Relaxed structures: P6322 BaAl2O4(0001) on P63/mmc MoSe2(0001)

4 cells of BaAl2O4(0001) on 9 of MoSe2(0001), with [2-1-10] along [11-20]; the film is strained by −4.2% and −4.2% in the plane and +2.2% along its normal. The learned potential PET-MAD placed the film on the substrate, for up to three pairs of terminations. DFT then relaxed up to 6 Å on each side of the interface, with the rest of the substrate held and the rest of the film rigid, and the same atoms of each slab alone.

The interface (40 Al, 20 Ba, 36 Mo, 80 O and 72 Se atoms), relaxed in r2SCAN+rVV10:
248
Lattice="9.9299 0 0 -4.9649 8.5995 0 0 0 60.48" pbc="T T F"
Se 1.66 0.955 6.967
Se 4.97 0.955 6.967
Se 8.28 0.955 6.967
Se 0.005 3.822 6.967
Se 3.315 3.822 6.967
Se 6.625 3.822 6.967
Se -1.65 6.688 6.967
Se 1.66 6.688 6.967
Se 4.97 6.688 6.967
Mo 0.003 1.91 8.621
Mo 3.313 1.91 8.621
Mo 6.623 1.91 8.621
Mo -1.652 4.777 8.621
Mo 1.658 4.777 8.621
Mo 4.968 4.777 8.621
Mo -3.307 7.643 8.621
Mo 0.003 7.643 8.621
Mo 3.313 7.643 8.621
Se 1.657 0.954 10.271
Se 4.967 0.954 10.271
Se 8.277 0.954 10.271
Se 0.002 3.82 10.271
Se 3.312 3.82 10.271
Se 6.622 3.82 10.271
Se -1.653 6.687 10.271
Se 1.657 6.687 10.271
Se 4.967 6.687 10.271
Se 0 1.911 13.555
Se 3.31 1.911 13.555
Se 6.62 1.911 13.555
Se -1.655 4.777 13.555
Se 1.655 4.777 13.555
Se 4.965 4.777 13.555
Se -3.31 7.644 13.555
Se 0 7.644 13.555
Se 3.31 7.644 13.555
Mo 1.655 0.956 15.215
Mo 4.965 0.956 15.215
Mo 8.275 0.956 15.215
Mo 0 3.822 15.215
Mo 3.31 3.822 15.215
Mo 6.62 3.822 15.215
Mo -1.655 6.689 15.215
Mo 1.655 6.689 15.215
Mo 4.965 6.689 15.215
Se 0 1.911 16.874
Se 3.31 1.911 16.874
Se 6.62 1.911 16.874
Se -1.655 4.777 16.874
Se 1.655 4.777 16.874
Se 4.965 4.777 16.874
Se -3.31 7.644 16.874
Se 0 7.644 16.874
Se 3.31 7.644 16.874
Se 1.655 0.956 20.118
Se 4.965 0.956 20.118
Se 8.275 0.956 20.118
Se 0 3.822 20.118
Se 3.31 3.822 20.118
Se 6.62 3.822 20.118
Se -1.655 6.689 20.118
Se 1.655 6.689 20.118
Se 4.965 6.689 20.118
Mo 0 1.911 21.777
Mo 3.31 1.911 21.777
Mo 6.62 1.911 21.777
Mo -1.655 4.777 21.777
Mo 1.655 4.777 21.777
Mo 4.965 4.777 21.777
Mo -3.31 7.644 21.777
Mo 0 7.644 21.777
Mo 3.31 7.644 21.777
Se 1.655 0.956 23.437
Se 4.965 0.956 23.437
Se 8.275 0.956 23.437
Se 0 3.822 23.437
Se 3.31 3.822 23.437
Se 6.62 3.822 23.437
Se -1.655 6.689 23.437
Se 1.655 6.689 23.437
Se 4.965 6.689 23.437
Se -0.014 1.872 26.668
Se 3.3 1.879 26.702
Se 6.605 1.876 26.696
Se -1.674 4.735 26.683
Se 1.654 4.732 26.684
Se 4.951 4.728 26.713
Se -3.322 7.606 26.669
Se -0.014 7.613 26.676
Se 3.301 7.606 26.669
Mo 1.629 0.91 28.329
Mo 8.272 0.913 28.331
Mo -0.011 3.779 28.328
Mo -1.667 6.654 28.331
Mo 1.643 6.652 28.326
Mo 4.955 6.666 28.333
Mo 4.954 0.907 28.353
Mo 3.283 3.782 28.372
Mo 6.622 3.779 28.362
Se 3.277 1.84 30.006
Se -0.013 1.876 29.997
Se 6.624 1.852 30.004
Se -1.647 4.745 29.994
Se 1.62 4.757 29.998
Se 4.958 4.764 29.992
Se -3.319 7.607 29.994
Se -0.01 7.595 29.992
Se 3.294 7.599 29.989
Al 2.546 0.992 32.734
Al 4.976 5.254 32.676
Al 7.46 1.039 32.765
Al 0.046 5.28 32.831
O 0.886 0.95 32.987
O 8.3 2.47 33.005
O 3.325 5.254 32.994
O 5.765 6.698 33.024
O -1.593 8.15 32.969
O 5.822 0.987 33.108
O 0.86 3.838 33.088
O 5.831 3.868 33.09
O 0.872 6.716 33.078
O 3.333 8.229 33.121
O 3.322 2.392 33.23
O -1.59 5.308 33.19
Al 0.029 8.147 33.535
Al 5.002 8.153 33.515
Al 2.511 3.861 33.567
Al 7.475 3.87 33.56
Ba 0.036 2.415 35.304
Ba 4.998 2.429 35.335
O 7.478 3.814 35.319
O 2.499 3.931 35.323
Ba -2.466 6.728 35.318
Ba 2.526 6.735 35.311
O -0.007 8.142 35.302
O 5.033 8.165 35.294
Al 2.512 3.867 37.071
Al 7.48 3.857 37.069
Al 0.028 8.158 37.06
Al 4.998 8.161 37.058
O 4.158 0.975 37.583
O 9.123 0.975 37.583
O 1.708 2.427 37.58
O 6.673 2.427 37.58
O -0.807 3.881 37.579
O 4.158 3.881 37.579
O 1.675 5.275 37.583
O 6.64 5.275 37.583
O -0.774 6.727 37.58
O 4.191 6.727 37.58
O -3.289 8.181 37.579
O 1.676 8.181 37.579
Al 2.513 0.995 38.093
Al 7.478 0.995 38.093
Al 0.031 5.294 38.093
Al 4.996 5.294 38.093
O 2.512 0.994 39.847
O 7.477 0.994 39.847
Ba 0.03 2.428 39.847
Ba 4.995 2.428 39.847
O 0.03 5.294 39.847
O 4.995 5.294 39.847
Ba -2.452 6.728 39.847
Ba 2.513 6.728 39.847
Al 2.512 0.994 41.6
Al 7.477 0.994 41.6
Al 0.03 5.294 41.6
Al 4.995 5.294 41.6
O 0.868 0.976 42.112
O 5.833 0.976 42.112
O 3.317 2.428 42.112
O 8.282 2.428 42.112
O 0.869 3.88 42.112
O 5.834 3.88 42.112
O -1.615 5.276 42.112
O 3.35 5.276 42.112
O 0.835 6.728 42.112
O 5.8 6.728 42.112
O -1.614 8.18 42.112
O 3.352 8.18 42.112
Al 2.513 3.861 42.625
Al 7.478 3.861 42.625
Al 0.03 8.161 42.625
Al 4.995 8.161 42.625
Ba 0.031 2.428 44.378
Ba 4.995 2.428 44.378
O 2.512 3.862 44.378
O 7.477 3.862 44.378
Ba -2.452 6.727 44.378
Ba 2.513 6.727 44.378
O 0.029 8.161 44.378
O 4.994 8.161 44.378
Al 2.513 3.861 46.131
Al 7.478 3.861 46.131
Al 0.031 8.161 46.131
Al 4.996 8.161 46.131
O 4.158 0.975 46.646
O 9.123 0.975 46.646
O 1.708 2.427 46.643
O 6.673 2.427 46.643
O -0.807 3.881 46.642
O 4.158 3.881 46.642
O 1.675 5.275 46.646
O 6.64 5.275 46.646
O -0.774 6.727 46.643
O 4.191 6.727 46.643
O -3.289 8.181 46.642
O 1.676 8.181 46.642
Al 2.513 0.995 47.156
Al 7.478 0.995 47.156
Al 0.031 5.294 47.156
Al 4.996 5.294 47.156
O 2.511 0.992 48.909
O 7.476 0.992 48.909
Ba 0.03 2.428 48.911
Ba 4.995 2.428 48.911
O 0.029 5.292 48.909
O 4.994 5.292 48.909
Ba -2.452 6.728 48.911
Ba 2.513 6.728 48.911
Al 2.513 0.994 50.662
Al 7.478 0.994 50.662
Al 0.031 5.294 50.662
Al 4.996 5.294 50.662
O 0.864 0.976 51.175
O 5.829 0.976 51.175
O 3.322 2.434 51.168
O 8.287 2.434 51.168
O 0.873 3.875 51.173
O 5.838 3.875 51.173
O -1.619 5.276 51.175
O 3.346 5.276 51.175
O 0.84 6.734 51.168
O 5.804 6.734 51.168
O -1.61 8.175 51.173
O 3.355 8.175 51.173
Al 2.514 3.861 51.763
Al 7.479 3.861 51.763
Al 0.031 8.16 51.763
Al 4.997 8.16 51.763
Ba 0.031 2.426 53.307
Ba 4.995 2.426 53.307
Ba -2.452 6.726 53.307
Ba 2.513 6.726 53.307
O 2.514 3.857 53.502
O 7.479 3.857 53.502
O 0.031 8.156 53.502
O 4.996 8.156 53.502

The strained slab of P6322 BaAl2O4(0001) alone (40 Al, 20 Ba and 80 O atoms), relaxed in r2SCAN+rVV10:
140
Lattice="9.9299 0 0 -4.9649 8.5995 0 0 0 34.56" pbc="T T F"
Al 7.465 0.972 6.949
Al 0.018 5.272 6.949
Al 4.983 5.272 6.95
Al 2.501 0.972 6.95
O 0.848 0.964 7.183
O 5.813 0.963 7.18
O 3.317 2.404 7.211
O 8.281 2.404 7.212
O 0.85 3.848 7.206
O 5.814 3.848 7.208
O -1.635 5.263 7.179
O 3.33 5.264 7.181
O 0.834 6.703 7.212
O 5.799 6.704 7.21
O -1.633 8.148 7.207
O 3.332 8.147 7.206
Al 2.502 3.843 7.664
Al 7.467 3.843 7.664
Al 0.02 8.142 7.664
Al 4.985 8.143 7.664
Ba 0.024 2.411 9.447
Ba 4.989 2.411 9.447
O 2.509 3.853 9.433
O 7.475 3.854 9.434
Ba -2.459 6.711 9.447
Ba 2.506 6.711 9.447
O 0.027 8.153 9.433
O 4.991 8.152 9.433
Al 2.509 3.848 11.189
Al 7.474 3.848 11.189
Al 0.026 8.148 11.189
Al 4.991 8.148 11.189
O 4.153 0.962 11.706
O 9.118 0.962 11.706
O 1.704 2.414 11.704
O 6.668 2.414 11.704
O -0.812 3.868 11.702
O 4.154 3.868 11.702
O 1.67 5.262 11.706
O 6.635 5.262 11.706
O -0.779 6.714 11.704
O 4.186 6.714 11.704
O -3.294 8.168 11.702
O 1.671 8.168 11.702
Al 2.509 0.981 12.217
Al 7.474 0.981 12.217
Al 0.026 5.281 12.217
Al 4.991 5.281 12.217
O 2.508 0.981 13.97
O 7.473 0.981 13.97
Ba 0.026 2.415 13.971
Ba 4.991 2.415 13.971
O 0.025 5.281 13.97
O 4.99 5.281 13.97
Ba -2.457 6.714 13.971
Ba 2.508 6.714 13.971
Al 2.508 0.981 15.724
Al 7.473 0.981 15.724
Al 0.025 5.281 15.724
Al 4.99 5.281 15.724
O 0.863 0.963 16.236
O 5.828 0.963 16.236
O 3.313 2.415 16.235
O 8.278 2.415 16.235
O 0.864 3.867 16.235
O 5.829 3.867 16.235
O -1.619 5.262 16.236
O 3.346 5.262 16.236
O 0.83 6.715 16.235
O 5.795 6.715 16.235
O -1.618 8.167 16.235
O 3.347 8.167 16.235
Al 2.508 3.848 16.748
Al 7.473 3.848 16.748
Al 0.026 8.148 16.748
Al 4.99 8.148 16.748
Ba 0.026 2.414 18.502
Ba 4.991 2.414 18.502
O 2.507 3.848 18.502
O 7.472 3.848 18.502
Ba -2.457 6.714 18.502
Ba 2.508 6.714 18.502
O 0.025 8.148 18.502
O 4.99 8.148 18.502
Al 2.509 3.848 20.255
Al 7.474 3.848 20.255
Al 0.026 8.148 20.255
Al 4.991 8.148 20.255
O 4.153 0.962 20.769
O 9.118 0.962 20.769
O 1.704 2.414 20.766
O 6.668 2.414 20.766
O -0.812 3.868 20.765
O 4.154 3.868 20.765
O 1.67 5.262 20.769
O 6.635 5.262 20.769
O -0.779 6.714 20.766
O 4.186 6.714 20.766
O -3.294 8.168 20.765
O 1.671 8.168 20.765
Al 2.509 0.981 21.28
Al 7.474 0.981 21.28
Al 0.026 5.281 21.28
Al 4.991 5.281 21.28
O 2.506 0.979 23.033
O 7.471 0.979 23.033
Ba 0.026 2.415 23.035
Ba 4.991 2.415 23.035
O 0.024 5.279 23.033
O 4.989 5.279 23.033
Ba -2.457 6.715 23.035
Ba 2.508 6.715 23.035
Al 2.509 0.981 24.785
Al 7.474 0.981 24.785
Al 0.026 5.281 24.785
Al 4.991 5.281 24.785
O 0.859 0.963 25.299
O 5.824 0.963 25.299
O 3.317 2.421 25.292
O 8.282 2.421 25.292
O 0.868 3.862 25.297
O 5.833 3.862 25.297
O -1.624 5.263 25.299
O 3.342 5.263 25.299
O 0.835 6.721 25.292
O 5.8 6.721 25.292
O -1.614 8.162 25.297
O 3.35 8.162 25.297
Al 2.509 3.847 25.886
Al 7.474 3.847 25.886
Al 0.027 8.147 25.886
Al 4.992 8.147 25.886
Ba 0.026 2.413 27.43
Ba 4.991 2.413 27.43
Ba -2.457 6.713 27.43
Ba 2.508 6.713 27.43
O 2.509 3.843 27.626
O 7.474 3.843 27.626
O 0.027 8.143 27.626
O 4.992 8.143 27.626

The interface (40 Al, 20 Ba, 36 Mo, 80 O and 72 Se atoms), relaxed in r2SCAN+rVV10:
248
Lattice="9.9299 0 0 -4.9649 8.5995 0 0 0 60.48" pbc="T T F"
Se 1.66 0.955 6.836
Se 4.97 0.955 6.836
Se 8.28 0.955 6.836
Se 0.005 3.822 6.836
Se 3.315 3.822 6.836
Se 6.625 3.822 6.836
Se -1.65 6.688 6.836
Se 1.66 6.688 6.836
Se 4.97 6.688 6.836
Mo 0.003 1.91 8.49
Mo 3.313 1.91 8.49
Mo 6.623 1.91 8.49
Mo -1.652 4.777 8.49
Mo 1.658 4.777 8.49
Mo 4.968 4.777 8.49
Mo -3.307 7.643 8.49
Mo 0.003 7.643 8.49
Mo 3.313 7.643 8.49
Se 1.657 0.954 10.139
Se 4.967 0.954 10.139
Se 8.277 0.954 10.139
Se 0.002 3.82 10.139
Se 3.312 3.82 10.139
Se 6.622 3.82 10.139
Se -1.653 6.687 10.139
Se 1.657 6.687 10.139
Se 4.967 6.687 10.139
Se 0 1.911 13.424
Se 3.31 1.911 13.424
Se 6.62 1.911 13.424
Se -1.655 4.777 13.424
Se 1.655 4.777 13.424
Se 4.965 4.777 13.424
Se -3.31 7.644 13.424
Se 0 7.644 13.424
Se 3.31 7.644 13.424
Mo 1.655 0.956 15.084
Mo 4.965 0.956 15.084
Mo 8.275 0.956 15.084
Mo 0 3.822 15.084
Mo 3.31 3.822 15.084
Mo 6.62 3.822 15.084
Mo -1.655 6.689 15.084
Mo 1.655 6.689 15.084
Mo 4.965 6.689 15.084
Se 0 1.911 16.743
Se 3.31 1.911 16.743
Se 6.62 1.911 16.743
Se -1.655 4.777 16.743
Se 1.655 4.777 16.743
Se 4.965 4.777 16.743
Se -3.31 7.644 16.743
Se 0 7.644 16.743
Se 3.31 7.644 16.743
Se 1.655 0.956 19.987
Se 4.965 0.956 19.987
Se 8.275 0.956 19.987
Se 0 3.822 19.987
Se 3.31 3.822 19.987
Se 6.62 3.822 19.987
Se -1.655 6.689 19.987
Se 1.655 6.689 19.987
Se 4.965 6.689 19.987
Mo 0 1.911 21.646
Mo 3.31 1.911 21.646
Mo 6.62 1.911 21.646
Mo -1.655 4.777 21.646
Mo 1.655 4.777 21.646
Mo 4.965 4.777 21.646
Mo -3.31 7.644 21.646
Mo 0 7.644 21.646
Mo 3.31 7.644 21.646
Se 1.655 0.956 23.306
Se 4.965 0.956 23.306
Se 8.275 0.956 23.306
Se 0 3.822 23.306
Se 3.31 3.822 23.306
Se 6.62 3.822 23.306
Se -1.655 6.689 23.306
Se 1.655 6.689 23.306
Se 4.965 6.689 23.306
Se -0.002 1.915 26.522
Se 3.316 1.915 26.524
Se 6.623 1.905 26.53
Se -1.645 4.784 26.53
Se 1.657 4.787 26.541
Se 4.961 4.785 26.53
Se -3.307 7.641 26.523
Se 0.008 7.642 26.542
Se 3.307 7.643 26.541
Mo 1.657 0.957 28.167
Mo 4.96 0.955 28.19
Mo 8.286 0.955 28.189
Mo 0.008 3.818 28.19
Mo 3.306 3.818 28.189
Mo 6.624 3.824 28.174
Mo -1.655 6.698 28.191
Mo 1.658 6.691 28.211
Mo 4.97 6.699 28.189
Se 0.01 1.908 29.846
Se 3.305 1.909 29.844
Se 6.623 1.922 29.822
Se -1.66 4.775 29.826
Se 4.975 4.775 29.821
Se -3.308 7.656 29.847
Se 1.658 4.774 29.863
Se -0.002 7.649 29.864
Se 3.318 7.65 29.863
O -0.739 2.403 32.949
O 4.23 2.389 32.947
O -3.233 6.663 32.947
O 1.75 6.71 32.971
Ba 1.738 0.986 33.14
Ba 6.701 0.961 33.165
Ba -0.73 5.286 33.161
Ba 4.208 5.298 33.17
Al -0.746 2.413 34.694
Al 4.222 2.41 34.693
Al -3.228 6.704 34.692
Al 1.737 6.712 34.715
O -4.063 8.132 35.244
O 3.407 0.989 35.286
O 8.375 0.988 35.288
O 0.897 2.426 35.273
O 5.86 2.426 35.283
O -1.578 3.833 35.265
O 3.386 3.829 35.262
O 0.927 5.286 35.298
O 5.89 5.293 35.308
O -1.586 6.73 35.268
O 3.374 6.729 35.305
O 0.905 8.131 35.286
Al 1.741 3.843 35.788
Al 6.705 3.846 35.788
Al -0.748 8.148 35.788
Al 4.228 8.15 35.788
Ba 6.709 0.977 37.549
O 1.75 3.835 37.543
O 6.719 3.835 37.544
Ba 4.226 5.276 37.55
O -0.745 8.138 37.543
O 4.244 8.148 37.543
Ba 1.743 0.978 37.552
Ba -0.741 5.276 37.552
Al 1.747 3.842 39.299
Al 6.712 3.842 39.299
Al -0.735 8.142 39.299
Al 4.229 8.142 39.299
O 0.07 0.976 39.809
O 5.034 0.976 39.809
O 2.586 2.427 39.81
O 7.551 2.427 39.81
O 0.103 3.823 39.813
O 5.068 3.823 39.813
O -2.413 5.276 39.809
O 2.552 5.276 39.809
O 0.104 6.727 39.81
O 5.069 6.727 39.81
O -2.379 8.122 39.813
O 2.586 8.122 39.813
Al -0.736 2.409 40.324
Al 4.229 2.409 40.324
Al -3.218 6.708 40.324
Al 1.747 6.708 40.324
Ba 1.747 0.975 42.077
Ba 6.712 0.975 42.077
O -0.736 2.408 42.077
O 4.229 2.408 42.077
Ba -0.736 5.274 42.077
Ba 4.229 5.274 42.077
O -3.218 6.707 42.077
O 1.747 6.707 42.077
Al -0.736 2.408 43.83
Al 4.229 2.408 43.83
Al -3.218 6.707 43.83
Al 1.747 6.707 43.83
O 3.423 0.974 44.342
O 8.388 0.974 44.342
O 0.908 2.427 44.342
O 5.873 2.427 44.342
O -1.575 3.821 44.342
O 3.39 3.821 44.342
O 0.941 5.274 44.342
O 5.906 5.274 44.342
O -1.574 6.727 44.342
O 3.391 6.727 44.342
O -4.057 8.121 44.342
O 0.907 8.121 44.342
Al 1.746 3.841 44.855
Al 6.711 3.841 44.855
Al -0.736 8.141 44.855
Al 4.229 8.141 44.855
Ba 1.747 0.975 46.609
Ba 6.712 0.975 46.609
O 1.746 3.841 46.608
O 6.711 3.841 46.608
Ba -0.735 5.274 46.609
Ba 4.23 5.274 46.609
O -0.737 8.14 46.608
O 4.228 8.14 46.608
Al 1.747 3.842 48.362
Al 6.712 3.842 48.362
Al -0.735 8.142 48.362
Al 4.229 8.142 48.362
O 0.07 0.976 48.872
O 5.034 0.976 48.872
O 2.586 2.427 48.873
O 7.551 2.427 48.873
O 0.103 3.823 48.876
O 5.068 3.823 48.876
O -2.413 5.276 48.872
O 2.552 5.276 48.872
O 0.104 6.727 48.873
O 5.069 6.727 48.873
O -2.379 8.122 48.876
O 2.586 8.122 48.876
Al -0.736 2.409 49.386
Al 4.229 2.409 49.386
Al -3.218 6.708 49.386
Al 1.747 6.708 49.386
Ba 1.747 0.974 51.135
Ba 6.712 0.974 51.135
O -0.733 2.406 51.14
O 4.232 2.406 51.14
Ba -0.736 5.274 51.135
Ba 4.229 5.274 51.135
O -3.216 6.706 51.14
O 1.749 6.706 51.14
Al -0.736 2.407 52.906
Al 4.229 2.407 52.906
Al -3.218 6.707 52.906
Al 1.747 6.707 52.906
O 3.411 0.973 53.371
O 8.376 0.973 53.371
O 0.914 2.417 53.377
O 5.878 2.417 53.377
O -1.57 3.832 53.369
O 3.395 3.832 53.369
O 0.929 5.273 53.371
O 5.894 5.273 53.371
O -1.569 6.717 53.377
O 3.396 6.717 53.377
O -4.053 8.132 53.369
O 0.912 8.132 53.369
Al 1.746 3.841 53.64
Al 6.711 3.841 53.64
Al -0.736 8.141 53.64
Al 4.228 8.141 53.64

The strained slab of P6322 BaAl2O4(0001) alone (40 Al, 20 Ba and 80 O atoms), relaxed in r2SCAN+rVV10:
140
Lattice="9.9299 0 0 -4.9649 8.5995 0 0 0 34.56" pbc="T T F"
O -0.734 2.406 6.939
O 4.231 2.406 6.939
O -3.216 6.706 6.939
O 1.749 6.706 6.939
Ba 1.748 0.973 7.141
Ba 6.713 0.973 7.141
Ba -0.735 5.272 7.141
Ba 4.23 5.272 7.141
Al -0.734 2.406 8.68
Al 4.231 2.406 8.68
Al -3.217 6.705 8.68
Al 1.748 6.705 8.68
O 3.419 0.977 9.262
O 8.384 0.977 9.262
O 0.908 2.417 9.263
O 5.873 2.417 9.263
O -1.566 3.823 9.262
O 3.399 3.823 9.262
O 0.936 5.277 9.262
O 5.901 5.277 9.262
O -1.574 6.717 9.263
O 3.391 6.717 9.263
O -4.048 8.123 9.262
O 0.917 8.123 9.262
Al 1.748 3.839 9.772
Al 6.713 3.839 9.772
Al -0.735 8.139 9.772
Al 4.23 8.139 9.772
Ba 1.748 0.973 11.533
Ba 6.713 0.973 11.533
O 1.748 3.839 11.527
O 6.713 3.839 11.527
Ba -0.734 5.273 11.533
Ba 4.231 5.273 11.533
O -0.735 8.139 11.527
O 4.23 8.139 11.527
Al 1.748 3.84 13.283
Al 6.713 3.84 13.283
Al -0.734 8.14 13.283
Al 4.231 8.14 13.283
O 0.071 0.975 13.793
O 5.036 0.975 13.793
O 2.588 2.426 13.794
O 7.553 2.426 13.794
O 0.105 3.821 13.797
O 5.07 3.821 13.797
O -2.412 5.275 13.793
O 2.554 5.275 13.793
O 0.105 6.726 13.794
O 5.07 6.726 13.794
O -2.378 8.121 13.797
O 2.587 8.121 13.797
Al -0.734 2.407 14.308
Al 4.231 2.407 14.308
Al -3.217 6.707 14.308
Al 1.748 6.707 14.308
Ba 1.748 0.973 16.061
Ba 6.713 0.973 16.061
O -0.734 2.406 16.061
O 4.231 2.406 16.061
Ba -0.734 5.273 16.061
Ba 4.231 5.273 16.061
O -3.217 6.706 16.061
O 1.748 6.706 16.061
Al -0.735 2.406 17.814
Al 4.231 2.406 17.814
Al -3.217 6.706 17.814
Al 1.748 6.706 17.814
O 3.424 0.973 18.326
O 8.389 0.973 18.326
O 0.91 2.426 18.326
O 5.875 2.426 18.326
O -1.574 3.82 18.326
O 3.391 3.82 18.326
O 0.942 5.272 18.326
O 5.907 5.272 18.326
O -1.573 6.725 18.326
O 3.392 6.725 18.326
O -4.056 8.12 18.326
O 0.909 8.12 18.326
Al 1.748 3.84 18.839
Al 6.713 3.84 18.839
Al -0.735 8.139 18.839
Al 4.23 8.139 18.839
Ba 1.749 0.973 20.593
Ba 6.714 0.973 20.593
O 1.747 3.839 20.592
O 6.712 3.839 20.592
Ba -0.734 5.273 20.593
Ba 4.231 5.273 20.593
O -0.735 8.139 20.592
O 4.23 8.139 20.592
Al 1.748 3.84 22.346
Al 6.713 3.84 22.346
Al -0.734 8.14 22.346
Al 4.231 8.14 22.346
O 0.071 0.975 22.856
O 5.036 0.975 22.856
O 2.588 2.426 22.857
O 7.553 2.426 22.857
O 0.105 3.821 22.86
O 5.07 3.821 22.86
O -2.412 5.275 22.856
O 2.554 5.275 22.856
O 0.105 6.726 22.857
O 5.07 6.726 22.857
O -2.378 8.121 22.86
O 2.587 8.121 22.86
Al -0.734 2.407 23.37
Al 4.231 2.407 23.37
Al -3.217 6.707 23.37
Al 1.748 6.707 23.37
Ba 1.748 0.973 25.119
Ba 6.713 0.973 25.119
O -0.732 2.405 25.124
O 4.233 2.405 25.124
Ba -0.735 5.272 25.119
Ba 4.23 5.272 25.119
O -3.215 6.705 25.124
O 1.75 6.705 25.124
Al -0.734 2.406 26.89
Al 4.231 2.406 26.89
Al -3.217 6.706 26.89
Al 1.748 6.706 26.89
O 3.413 0.972 27.355
O 8.378 0.972 27.355
O 0.915 2.416 27.361
O 5.88 2.416 27.361
O -1.569 3.83 27.353
O 3.396 3.83 27.353
O 0.93 5.272 27.355
O 5.895 5.272 27.355
O -1.568 6.716 27.361
O 3.397 6.716 27.361
O -4.051 8.13 27.353
O 0.913 8.13 27.353
Al 1.747 3.84 27.624
Al 6.712 3.84 27.624
Al -0.735 8.139 27.624
Al 4.23 8.139 27.624
